Relaxed structures: LiRaAgAs2

One point defect at a time was put into LiRaAgAs2: Ag-on-Li antisite; Ra vacancy. The perfect cell has 25 atoms. Its lattice was held, and the atoms relaxed.

A neutral Ag-on-Li antisite in LiRaAgAs2 (I-4m2), 25-atom cell, relaxed in r2SCAN:
{"group": "I-4", "cell": {"a": 10.471, "c": 10.816}, "sites": [["Ag", "2a", 0, 0, 0], ["Ag", "2b", 0, 0, 0.5], ["Ag", "8g", 0.101, 0.6976, 0.0002], ["As", "4f", 0, 0.5, 0.1307], ["As", "8g", 0.1003, 0.1994, 0.6305], ["As", "8g", 0.1019, 0.2042, 0.8694], ["Li", "8g", 0.098, 0.7011, 0.499], ["Ra", "2d", 0, 0.5, 0.75], ["Ra", "8g", 0.0994, 0.1993, 0.2487]]}

A neutral Ag-on-Li antisite in LiRaAgAs2 (I-4m2), 25-atom cell, relaxed in PBEsol:
{"group": "I-4", "cell": {"a": 10.314, "c": 10.698}, "sites": [["Ag", "2a", 0, 0, 0], ["Ag", "2b", 0, 0, 0.5], ["Ag", "8g", 0.1006, 0.6981, 0.0001], ["As", "4f", 0, 0.5, 0.1296], ["As", "8g", 0.0996, 0.1998, 0.6292], ["As", "8g", 0.1015, 0.2032, 0.871], ["Li", "8g", 0.0989, 0.7009, 0.4989], ["Ra", "2d", 0, 0.5, 0.75], ["Ra", "8g", 0.0995, 0.1996, 0.2493]]}

A neutral Ra vacancy in LiRaAgAs2 (I-4m2), 25-atom cell, relaxed in r2SCAN:
{"group": "I-4", "cell": {"a": 10.471, "c": 10.816}, "sites": [["Ag", "2a", 0, 0, 0], ["Ag", "8g", 0.0936, 0.6948, 0.4921], ["As", "4f", 0, 0.5, 0.6339], ["As", "8g", 0.1016, 0.1962, 0.3656], ["As", "8g", 0.1065, 0.1971, 0.1313], ["Li", "2b", 0, 0, 0.5], ["Li", "8g", 0.0875, 0.6783, 0.0203], ["Ra", "8g", 0.1032, 0.1994, 0.7522]]}

A neutral Ra vacancy in LiRaAgAs2 (I-4m2), 25-atom cell, relaxed in PBEsol:
{"group": "I-4", "cell": {"a": 10.314, "c": 10.698}, "sites": [["Ag", "2a", 0, 0, 0], ["Ag", "8g", 0.094, 0.6956, 0.4937], ["As", "4f", 0, 0.5, 0.6331], ["As", "8g", 0.1017, 0.1962, 0.367], ["As", "8g", 0.108, 0.1967, 0.1292], ["Li", "2b", 0, 0, 0.5], ["Li", "8g", 0.0886, 0.6811, 0.0179], ["Ra", "8g", 0.1033, 0.199, 0.7519]]}
